Relaxed structures from a DFT study of AlMe3 adsorbed on fluorinated hexagonal La2O3(0001), with 15.0 F per nm²

They can include metastable forms and reference structures, such as a clean host or a free molecule. Learned potentials proposed many of the starting structures, and made any amorphous part.

A slab (AlC3F18H9La36O45), relaxed in r2SCAN+rVV10 with the first 45 atoms held:
112
Lattice="11.7859 0 0 -5.893 10.2069 0 0 0 32" pbc="T T F"
O 1.963 1.134 5
O 5.891 1.134 5
O 9.82 1.134 5
O -0.001 4.536 5
O 3.927 4.536 5
O 7.856 4.536 5
O -1.966 7.938 5
O 1.963 7.938 5
O 5.891 7.938 5
La -0.001 2.267 5.603
La 3.928 2.267 5.603
La 7.856 2.267 5.603
La -1.965 5.67 5.603
La 1.963 5.67 5.603
La 5.892 5.67 5.603
La -3.93 9.072 5.603
La -0.001 9.072 5.603
La 3.928 9.072 5.603
O 3.926 0 7.106
O 7.855 0 7.106
O 11.784 0 7.106
O 1.962 3.402 7.106
O 5.891 3.402 7.106
O 9.82 3.402 7.106
O -0.002 6.805 7.106
O 3.926 6.805 7.106
O 7.855 6.805 7.106
La 1.96 1.131 8.585
La 5.888 1.131 8.585
La 9.817 1.131 8.585
La -0.005 4.533 8.585
La 3.924 4.533 8.585
La 7.853 4.533 8.585
La -1.969 7.936 8.585
La 1.96 7.936 8.585
La 5.888 7.936 8.585
O -0.004 2.265 9.241
O 3.924 2.265 9.241
O 7.853 2.265 9.241
O -1.968 5.668 9.241
O 1.96 5.668 9.241
O 5.889 5.668 9.241
O -3.933 9.07 9.241
O -0.004 9.07 9.241
O 3.924 9.07 9.241
O 2.009 1.107 10.955
O -2.037 7.903 10.974
O 5.879 7.987 10.976
O 9.702 1.034 11.101
O 5.897 1.287 11.123
O 3.967 4.529 11.145
O -0.016 4.574 11.114
O 1.983 7.904 11.125
O 7.932 4.475 11.158
La 0.013 2.178 11.735
La 3.821 2.262 11.67
La -1.917 5.741 11.716
La 5.965 5.784 11.737
La 3.94 8.977 11.69
La -3.937 9.093 11.721
La -0.096 9.095 11.727
La 7.895 2.247 11.752
La 1.968 5.633 11.754
O 1.722 3.043 13.149
O -0.302 7.21 13.202
O 4.459 6.745 13.267
O 0.309 0.014 13.367
O -4.072 7.257 13.377
O -2.088 10.062 13.375
O -1.363 2.862 13.498
O 1.181 9.96 13.497
F 6.214 4.43 13.775
F 4.338 2.62 14.072
F 3.667 9.229 14.137
F -2.155 5.359 14.227
O 1.942 5.733 14.168
F 7.778 2.441 14.379
La 2.151 1.23 14.736
La -2.079 7.832 14.738
La 0.137 4.319 14.797
La 5.839 8.158 14.78
La 1.61 7.935 14.857
La 3.958 4.976 14.967
La 5.887 0.974 15.057
La 9.917 1.233 15.096
La 7.832 4.622 15.638
F -3.907 9.181 15.602
F 0.204 2.119 15.812
F 2.281 3.567 15.861
F 5.947 6.019 15.943
F -0.147 6.418 15.894
F -0.298 9.006 15.876
F 3.573 7.152 15.963
F 7.942 0.268 16.117
F 3.885 0.978 16.243
F 9.729 3.402 16.245
F 5.826 3.25 16.266
F 5.193 9.819 16.282
F -3.191 6.612 16.408
H 4.175 5.468 17.922
Al 5.743 3.376 18.131
H 3.213 3.976 18.051
H 6.636 0.928 18.196
H 8.427 3.908 18.284
H 7.528 5.444 18.271
C 4.129 4.472 18.383
C 7.452 4.371 18.487
H 4.912 0.957 18.57
C 5.849 1.502 18.702
H 3.985 4.677 19.45
H 7.398 4.343 19.584
H 6.102 1.446 19.766

A slab (AlC3F18H9La36O45), relaxed in r2SCAN+rVV10 with the first 45 atoms held:
112
Lattice="11.7859 0 0 -5.893 10.2069 0 0 0 32" pbc="T T F"
O 1.963 1.134 5
O 5.891 1.134 5
O 9.82 1.134 5
O -0.001 4.536 5
O 3.927 4.536 5
O 7.856 4.536 5
O -1.966 7.938 5
O 1.963 7.938 5
O 5.891 7.938 5
La -0.001 2.267 5.603
La 3.928 2.267 5.603
La 7.856 2.267 5.603
La -1.965 5.67 5.603
La 1.963 5.67 5.603
La 5.892 5.67 5.603
La -3.93 9.072 5.603
La -0.001 9.072 5.603
La 3.928 9.072 5.603
O 3.926 0 7.106
O 7.855 0 7.106
O 11.784 0 7.106
O 1.962 3.402 7.106
O 5.891 3.402 7.106
O 9.82 3.402 7.106
O -0.002 6.805 7.106
O 3.926 6.805 7.106
O 7.855 6.805 7.106
La 1.96 1.131 8.585
La 5.888 1.131 8.585
La 9.817 1.131 8.585
La -0.005 4.533 8.585
La 3.924 4.533 8.585
La 7.853 4.533 8.585
La -1.969 7.936 8.585
La 1.96 7.936 8.585
La 5.888 7.936 8.585
O -0.004 2.265 9.241
O 3.924 2.265 9.241
O 7.853 2.265 9.241
O -1.968 5.668 9.241
O 1.96 5.668 9.241
O 5.889 5.668 9.241
O -3.933 9.07 9.241
O -0.004 9.07 9.241
O 3.924 9.07 9.241
O 2.008 1.106 10.955
O -2.04 7.894 10.979
O 5.873 7.995 10.973
O 9.702 1.038 11.118
O 5.895 1.274 11.123
O 3.969 4.526 11.147
O 7.938 4.479 11.139
O -0.012 4.572 11.108
O 1.983 7.904 11.126
La 0.022 2.183 11.742
La 3.82 2.261 11.665
La 7.883 2.257 11.739
La -1.913 5.729 11.727
La 5.973 5.789 11.723
La 3.938 8.979 11.697
La -3.939 9.092 11.724
La -0.094 9.087 11.737
La 1.967 5.633 11.752
O 1.747 3.035 13.16
O -0.322 7.183 13.202
O 4.471 6.724 13.264
O 0.284 0.031 13.391
O -4.077 7.273 13.384
O -2.118 10 13.375
O -1.327 2.908 13.503
O 1.169 9.914 13.53
F 6.231 4.351 13.681
F 4.323 2.55 14.06
O 1.938 5.726 14.159
F 3.664 9.192 14.157
F 7.828 2.394 14.322
F -2.209 5.368 14.285
La -2.074 7.843 14.708
La 2.163 1.216 14.756
La 0.14 4.322 14.815
La 5.835 8.135 14.805
La 3.983 4.922 14.9
La 1.616 7.913 14.883
La 5.909 0.987 15.108
La 9.957 1.214 15.065
F -3.904 9.154 15.616
La 7.779 4.482 15.651
F 0.226 2.12 15.819
F 2.321 3.585 15.898
F 5.965 5.965 15.88
F -0.168 6.414 15.903
F -0.289 8.992 15.892
F 3.59 7.079 15.968
F 5.88 3.217 16.149
F 7.967 0.332 16.153
F 9.73 3.36 16.246
F 3.893 0.913 16.263
F 5.201 9.82 16.279
F -3.241 6.634 16.514
H 5.789 7.489 18.13
H 6.683 4.296 18.192
H 8.405 3.832 18.277
H -4.848 8.818 18.262
Al -3.566 6.576 18.352
C 7.682 4.629 18.5
C 6.718 7.806 18.618
H -1.041 6.224 18.761
H -1.426 7.939 18.757
C -1.789 6.957 19.08
H 7.621 4.598 19.597
H 6.473 7.908 19.681
H -1.775 6.969 20.174

A slab (AlC3F18H9La36O45), relaxed in r2SCAN+rVV10 with the first 45 atoms held:
112
Lattice="11.7859 0 0 -5.893 10.2069 0 0 0 32" pbc="T T F"
O 1.963 1.134 5
O 5.891 1.134 5
O 9.82 1.134 5
O -0.001 4.536 5
O 3.927 4.536 5
O 7.856 4.536 5
O -1.966 7.938 5
O 1.963 7.938 5
O 5.891 7.938 5
La -0.001 2.267 5.603
La 3.928 2.267 5.603
La 7.856 2.267 5.603
La -1.965 5.67 5.603
La 1.963 5.67 5.603
La 5.892 5.67 5.603
La -3.93 9.072 5.603
La -0.001 9.072 5.603
La 3.928 9.072 5.603
O 3.926 0 7.106
O 7.855 0 7.106
O 11.784 0 7.106
O 1.962 3.402 7.106
O 5.891 3.402 7.106
O 9.82 3.402 7.106
O -0.002 6.805 7.106
O 3.926 6.805 7.106
O 7.855 6.805 7.106
La 1.96 1.131 8.585
La 5.888 1.131 8.585
La 9.817 1.131 8.585
La -0.005 4.533 8.585
La 3.924 4.533 8.585
La 7.853 4.533 8.585
La -1.969 7.936 8.585
La 1.96 7.936 8.585
La 5.888 7.936 8.585
O -0.004 2.265 9.241
O 3.924 2.265 9.241
O 7.853 2.265 9.241
O -1.968 5.668 9.241
O 1.96 5.668 9.241
O 5.889 5.668 9.241
O -3.933 9.07 9.241
O -0.004 9.07 9.241
O 3.924 9.07 9.241
O 2.007 1.103 10.956
O -2.025 7.904 10.974
O 5.871 7.989 10.98
O 9.702 1.033 11.106
O 5.892 1.272 11.129
O 3.949 4.528 11.137
O 7.939 4.483 11.137
O -0.004 4.575 11.113
O 1.99 7.903 11.135
La 0.019 2.182 11.734
La 3.815 2.263 11.674
La 7.88 2.26 11.721
La -1.909 5.743 11.701
La 5.956 5.777 11.717
La 3.941 8.984 11.694
La -3.928 9.087 11.719
La 1.968 5.636 11.791
La -0.093 9.085 11.755
O 1.732 3.068 13.133
O -0.276 7.183 13.212
O 4.486 6.685 13.307
O -4.066 7.184 13.366
O -2.161 10.015 13.365
O -5.591 10.193 13.359
O -1.327 2.855 13.521
F 6.171 4.266 13.618
O 1.115 9.883 13.592
F 4.292 2.546 14.096
F -2.111 5.329 14.174
F 3.638 9.177 14.151
F 7.811 2.349 14.258
O 1.981 5.74 14.267
La 2.139 1.176 14.748
La 5.864 8.123 14.744
La 0.155 4.293 14.802
La -2.089 7.784 14.758
La 1.553 7.937 14.932
La 3.98 4.86 14.98
La 5.886 1.003 15.147
La 9.917 1.204 15.09
La 7.806 4.552 15.444
F -3.901 9.127 15.617
F 0.179 2.106 15.828
F 2.277 3.462 15.826
F 5.952 5.95 15.85
F -0.233 6.385 15.884
F -0.36 9.004 15.916
F 3.72 7.224 16.04
F 7.939 0.325 16.177
F 6.018 3.22 16.187
F 5.219 9.803 16.237
F 3.86 0.947 16.279
F 9.603 3.337 16.268
F -3.227 6.485 16.378
H 4.534 4.41 17.724
H 2.77 4.417 17.837
H 0.976 7.249 17.758
Al 3.632 6.982 17.891
H 1.767 8.834 17.894
C 3.668 4.995 18.061
H 6.144 7.601 18.131
C 1.841 7.777 18.177
C 5.212 7.85 18.654
H 5.146 8.94 18.675
H 3.763 4.943 19.156
H 1.654 7.77 19.258
H 5.359 7.517 19.688

A slab (AlC3F18H9La36O45), relaxed in r2SCAN+rVV10 with the first 45 atoms held:
112
Lattice="11.7859 0 0 -5.893 10.2069 0 0 0 32" pbc="T T F"
O 1.963 1.134 5
O 5.891 1.134 5
O 9.82 1.134 5
O -0.001 4.536 5
O 3.927 4.536 5
O 7.856 4.536 5
O -1.966 7.938 5
O 1.963 7.938 5
O 5.891 7.938 5
La -0.001 2.267 5.603
La 3.928 2.267 5.603
La 7.856 2.267 5.603
La -1.965 5.67 5.603
La 1.963 5.67 5.603
La 5.892 5.67 5.603
La -3.93 9.072 5.603
La -0.001 9.072 5.603
La 3.928 9.072 5.603
O 3.926 0 7.106
O 7.855 0 7.106
O 11.784 0 7.106
O 1.962 3.402 7.106
O 5.891 3.402 7.106
O 9.82 3.402 7.106
O -0.002 6.805 7.106
O 3.926 6.805 7.106
O 7.855 6.805 7.106
La 1.96 1.131 8.585
La 5.888 1.131 8.585
La 9.817 1.131 8.585
La -0.005 4.533 8.585
La 3.924 4.533 8.585
La 7.853 4.533 8.585
La -1.969 7.936 8.585
La 1.96 7.936 8.585
La 5.888 7.936 8.585
O -0.004 2.265 9.241
O 3.924 2.265 9.241
O 7.853 2.265 9.241
O -1.968 5.668 9.241
O 1.96 5.668 9.241
O 5.889 5.668 9.241
O -3.933 9.07 9.241
O -0.004 9.07 9.241
O 3.924 9.07 9.241
O 2.009 1.103 10.96
O -2.03 7.9 10.969
O 5.879 8.004 10.979
O 9.721 1.038 11.097
O 5.885 1.291 11.119
O 3.95 4.527 11.143
O -0.016 4.553 11.133
O 1.994 7.909 11.119
O 7.942 4.471 11.152
La 7.889 2.227 11.735
La 3.813 2.261 11.686
La 1.958 5.648 11.746
La -1.916 5.747 11.7
La 5.962 5.784 11.695
La 3.935 8.988 11.706
La -3.918 9.091 11.733
La -0.094 9.104 11.738
La 0.025 2.164 11.77
O 1.728 3.008 13.206
O 4.464 6.766 13.242
O -0.268 7.225 13.197
O -4.079 7.135 13.385
O -2.095 10.018 13.369
O -5.483 10.162 13.395
O 1.234 9.958 13.469
O -1.314 2.78 13.591
F 6.136 4.284 13.603
F 4.281 2.553 14.109
F -2.054 5.341 14.169
O 1.966 5.717 14.151
F 3.755 9.293 14.21
F 7.851 2.39 14.296
La 5.881 8.095 14.722
La 2.164 1.176 14.813
La 0.183 4.307 14.825
La -2.021 7.796 14.772
La 1.657 7.951 14.832
La 3.964 4.922 14.921
La 5.923 1.013 15.075
La 9.906 1.287 15.245
La 7.795 4.614 15.411
F -3.871 9.092 15.599
F -0.252 9.003 15.846
F 0.221 2.142 15.876
F 2.328 3.594 15.94
F 5.932 5.961 15.87
F -0.103 6.43 15.889
F 3.604 7.122 15.933
F 7.932 0.21 16.117
F 6.049 3.223 16.158
F 9.658 3.491 16.245
F 3.951 0.885 16.253
F -3.187 6.505 16.376
F 5.423 9.827 16.363
H 1.655 1.616 18.007
H 10.087 2.034 18.118
H -3.538 10.201 18.101
Al 5.65 10.011 18.226
H 9.017 0.625 18.287
H 6.274 7.51 18.274
C 1.533 0.623 18.456
C 10.004 1.025 18.543
H 4.527 7.668 18.455
C 5.485 8.117 18.737
H 1.72 0.771 19.527
H 9.97 1.205 19.625
H 5.597 7.969 19.817
